Relaxed surfaces of LaNaTi2O6 (Pmn21)

Miller indices refer to the conventional cell with roughly a = 7.7 Å, b = 5.5 Å, c = 5.5 Å. A slab's termination, or an adsorbate's site, needn't be the most stable one. Unless it was free, the lattice is the bulk crystal's, which may come from another functional.

A (110) slab (6 La, 6 Na, 36 O and 12 Ti atoms), relaxed in r2SCAN:
60
Lattice="5.4549 0 0 0 9.4619 0 0 0 29.1193" pbc="T T F"
O 2.965 4.72 7.617
O 0.465 1.775 7.666
La 2.555 2.392 7.97
O 3.634 0.319 8.12
Ti 5.11 0.794 8.961
Ti 2.747 5.457 9.183
O 1.416 6.618 9.757
O 4.261 2.05 10.035
O 2.295 3.949 10.084
Na 2.715 8.675 10.074
O 1.562 1.314 10.16
O 4.168 6.026 10.226
O 5.176 8.762 10.213
Na 5.454 3.976 10.398
Ti 0.12 7.132 11.024
Ti 2.701 2.288 11.243
O 1.465 8.038 12.137
La 0.102 0.696 12.305
O 3.144 0.81 12.333
O 4.009 3.48 12.316
O 0.438 5.487 12.252
O 1.28 2.848 12.383
La 2.826 5.586 12.477
O 4.18 7.694 12.474
Ti 0.033 3.985 13.396
Ti 2.836 8.624 13.461
O 1.389 0.184 14.386
Na 2.78 2.33 14.524
O 4.329 5.024 14.541
O 2.471 7.09 14.528
O 5.199 2.403 14.591
O 1.601 4.47 14.578
Na 0.052 7.164 14.596
O 4.117 9.31 14.733
Ti 0.108 0.869 15.658
Ti 2.76 5.509 15.723
O 1.452 1.8 16.645
La 0.099 3.908 16.642
O 4.007 6.645 16.736
O 1.281 6.013 16.803
O 0.416 8.684 16.787
La 2.829 8.798 16.814
O 3.165 4.007 16.868
O 4.192 1.455 16.982
Ti 5.429 7.205 17.877
Ti 2.848 2.361 18.095
Na 2.727 5.518 18.721
O 2.448 0.732 18.906
O 1.44 3.467 18.893
Na 5.443 0.818 19.045
O 5.023 5.544 19.036
O 4.289 8.179 18.959
O 1.533 7.444 19.084
O 4.143 2.875 19.362
Ti 0.02 4.036 19.936
Ti 2.383 8.699 20.159
O 0.906 9.174 20.999
La 5.283 7.101 21.149
O 0.237 4.773 21.502
O 3.192 7.719 21.454

A (210) slab (8 La, 8 Na, 48 O and 16 Ti atoms), relaxed in r2SCAN:
80
Lattice="5.4549 0 0 0 13.4034 0 0 0 28.0349" pbc="T T F"
O 2.579 1.353 7.411
O 3.023 7.949 7.415
Na 2.729 12.625 8.198
O 0.384 5.704 8.468
La 2.698 5.954 8.486
Ti 2.642 2.388 8.734
Ti 2.718 9.131 8.681
O 1.394 10.397 8.739
O 5.064 12.6 8.7
O 3.822 3.839 8.863
O 0.973 3.027 9.261
O 4.141 9.934 9.505
Ti 5.43 4.619 9.809
Ti 0.07 11.292 9.768
O 2.3 7.914 9.983
La 5.432 1.01 10.2
O 3.025 1.265 10.167
Na 5.427 7.933 10.26
O 4.148 5.906 10.621
O 1.424 12.407 10.648
O 1.445 5.371 10.898
O 4.127 12.224 11.159
O 0.404 9.999 11.613
Na 2.672 3.372 11.745
O 5.06 3.377 11.662
Ti 2.725 6.682 11.689
La 2.813 10.218 11.762
Ti 2.729 13.356 11.754
O 1.239 1.194 12.271
O 3.932 8.1 12.277
O 1.199 7.548 12.53
O 3.991 1.046 12.735
Ti 5.408 2.318 13.14
La 0.008 5.524 13.136
O 3.042 5.603 13.146
Ti 0.055 8.997 13.128
O 2.375 12.282 13.246
Na 5.445 12.379 13.271
O 1.362 3.484 13.77
O 4.241 10.34 13.894
O 1.514 9.809 14.141
O 4.089 3.262 14.265
Na 2.718 7.77 14.764
O 5.103 7.868 14.789
O 0.314 1.143 14.888
La 2.736 1.222 14.899
Ti 2.68 4.428 14.895
Ti 2.782 11.152 14.907
O 1.264 5.7 15.3
O 3.926 12.602 15.505
O 3.966 5.552 15.764
O 1.204 12.05 15.758
Ti 5.452 0.064 16.346
Na 5.399 3.374 16.29
Ti 0.001 6.793 16.281
La 0.086 9.932 16.273
O 2.333 3.369 16.373
O 3.131 10.151 16.422
O 1.4 7.926 16.876
O 4.172 1.375 17.137
O 1.42 0.84 17.414
O 4.151 7.742 17.387
La 2.704 5.737 17.835
Na 2.7 12.216 17.775
O 0.298 5.481 17.868
O 5.027 12.235 18.052
Ti 2.702 2.127 18.226
Ti 2.797 8.857 18.266
O 1.413 10.216 18.53
O 3.701 3.719 18.774
O 1.094 2.907 19.172
Ti 5.369 4.359 19.301
O 2.337 7.55 19.335
O 4.121 9.753 19.295
Ti 5.445 11.019 19.354
La 5.425 0.792 19.549
O 3.111 1.042 19.567
Na 0.001 7.525 19.837
O 5.306 5.393 20.624
O 0.296 12.201 20.62

A (100) slab (4 La, 4 Na, 24 O and 8 Ti atoms), relaxed in r2SCAN with the first 20 atoms held:
40
Lattice="5.4549 0 0 0 5.481 0 0 0 29.3743" pbc="T T F"
O 1.173 2.582 11.682
O 1.462 5.336 11.676
Ti 2.762 1.394 11.928
Ti 0.034 4.087 11.899
O 3.901 2.899 12.145
O 4.19 0.145 12.15
O 2.381 1.326 13.841
Na 5.448 1.461 13.841
O 0.298 4.064 13.841
La 2.755 4.244 13.841
O 4.19 0.145 15.533
O 3.901 2.899 15.538
Ti 2.762 1.394 15.755
Ti 0.034 4.087 15.784
O 1.173 2.582 16.001
O 1.462 5.336 16.007
La 0.027 1.237 17.698
O 3.026 1.417 17.698
Na 2.721 4.02 17.698
O 5.109 4.155 17.698
O 4.051 2.793 7.838
O 4.168 0.111 7.879
Ti 2.773 1.294 8.145
Ti 5.355 4.019 8.143
O 1.382 0.027 8.235
O 1.281 2.712 8.236
Na 2.666 4.029 9.787
La 0.058 1.284 9.855
O 3.013 1.409 9.964
O 5.108 4.115 9.965
O 1.151 2.53 19.444
O 1.541 5.261 19.422
Ti 2.709 1.454 19.677
Ti 5.409 4.147 19.669
O 4.269 0.188 19.839
O 3.848 2.965 19.888
Na 0.055 1.558 21.339
La 2.585 4.348 21.407
O 2.464 1.212 21.547
O 0.316 4.054 21.548
